Relaxed structures from a DFT study of N on S's site next to interstitial H in WS2 (P63/mmc); 2H polytype, at the measured lattice

They can include metastable forms, forms that only their symmetry keeps from distorting, and reference structures, such as a clean host or a free molecule. Many lattices were held, and may come from another functional. Learned potentials proposed many of the starting structures, and made any amorphous part.

A supercell with the defect (1 H, 1 N, 79 S and 40 W atoms), relaxed in r2SCAN:
121
Lattice="6.306 -10.9223 0 3.153 0 12.323 -11.0355 -8.1917 0" pbc="T T T"
S -3.16 -12.744 1.426
S -3.159 -18.204 1.531
S -4.733 -15.477 1.51
S -1.584 -15.48 1.509
S -6.315 -12.74 1.51
S -0.004 -12.739 1.508
S 3.145 -12.738 1.53
S -7.89 -10.012 1.53
S -4.742 -10.012 1.509
S -1.58 -10.013 1.508
S 1.571 -10.013 1.527
S 4.726 -10.011 1.532
S -6.317 -7.284 1.529
S -3.16 -7.279 1.519
S -0.006 -7.286 1.528
S 3.143 -7.284 1.523
S -4.734 -4.552 1.52
S 1.573 -4.551 1.531
S -1.58 -4.549 1.529
S -0.006 -1.819 1.534
W -3.157 -14.521 3.045
W -4.698 -11.854 3.045
W -1.621 -11.854 3.044
W -4.731 -17.281 3.092
W -1.586 -17.285 3.093
W -6.306 -14.561 3.079
W -0.012 -14.559 3.077
W -7.876 -11.835 3.092
W 1.558 -11.832 3.09
W 4.722 -11.83 3.1
W -9.463 -9.101 3.098
W -6.306 -9.111 3.091
W -3.16 -9.109 3.077
W -0.013 -9.113 3.089
W 3.147 -9.101 3.095
W -4.737 -6.373 3.09
W -1.584 -6.375 3.09
W 1.572 -6.374 3.095
W -3.162 -3.639 3.092
W -0.003 -3.641 3.099
N -3.159 -12.743 4.157
S -4.709 -15.43 4.642
S -1.606 -15.433 4.642
S -6.262 -12.742 4.642
S -0.055 -12.742 4.64
S -4.712 -10.054 4.641
S -1.607 -10.055 4.64
S -3.158 -18.195 4.661
S 3.136 -12.741 4.659
S -7.88 -10.016 4.66
S 1.563 -10.015 4.658
S 4.728 -10.002 4.661
S -6.312 -7.282 4.657
S -3.161 -7.292 4.651
S -0.01 -7.291 4.657
S 3.156 -7.277 4.656
S -1.585 -4.554 4.658
S 1.581 -4.553 4.661
S -4.745 -4.548 4.652
S -0.005 -1.819 4.664
H -3.158 -12.742 5.176
S -1.575 -17.294 7.673
S -3.152 -14.559 7.674
S 0.003 -14.564 7.673
S 3.156 -14.564 7.675
S -4.724 -11.835 7.675
S -1.578 -11.835 7.674
S 1.579 -11.833 7.674
S 4.732 -11.833 7.676
S -6.304 -9.103 7.674
S -3.151 -9.102 7.673
S 0.002 -9.102 7.674
S 3.155 -9.102 7.675
S 6.308 -9.102 7.675
S -4.727 -6.372 7.673
S -1.574 -6.371 7.675
S 1.578 -6.371 7.676
S 4.731 -6.372 7.675
S 0.002 -3.641 7.677
S 3.155 -3.641 7.676
S 1.579 -0.911 7.676
W -1.574 -15.473 9.237
W 1.579 -15.474 9.24
W -3.152 -12.743 9.246
W 0.002 -12.743 9.239
W 3.155 -12.744 9.241
W -4.727 -10.012 9.239
W -1.575 -10.012 9.239
W 1.578 -10.013 9.24
W 4.732 -10.011 9.242
W 7.885 -10.012 9.242
W -6.304 -7.282 9.239
W -3.15 -7.282 9.241
W 0.001 -7.282 9.242
W 3.155 -7.281 9.242
W 6.308 -7.281 9.241
W -1.575 -4.552 9.243
W 1.579 -4.55 9.242
W 4.732 -4.551 9.241
W 0.002 -1.82 9.242
W 3.156 -1.821 9.242
S -1.573 -17.293 10.806
S -3.149 -14.565 10.808
S 0.003 -14.565 10.805
S 3.155 -14.564 10.808
S -4.728 -11.831 10.809
S -1.573 -11.831 10.807
S 1.58 -11.833 10.806
S 4.732 -11.832 10.808
S -6.302 -9.101 10.807
S -3.151 -9.102 10.807
S 0.002 -9.103 10.807
S 3.155 -9.102 10.808
S 6.309 -9.102 10.808
S -4.727 -6.372 10.807
S -1.574 -6.372 10.809
S 1.579 -6.372 10.809
S 4.732 -6.371 10.809
S 0.003 -3.641 10.809
S 3.156 -3.641 10.809
S 1.58 -0.91 10.809
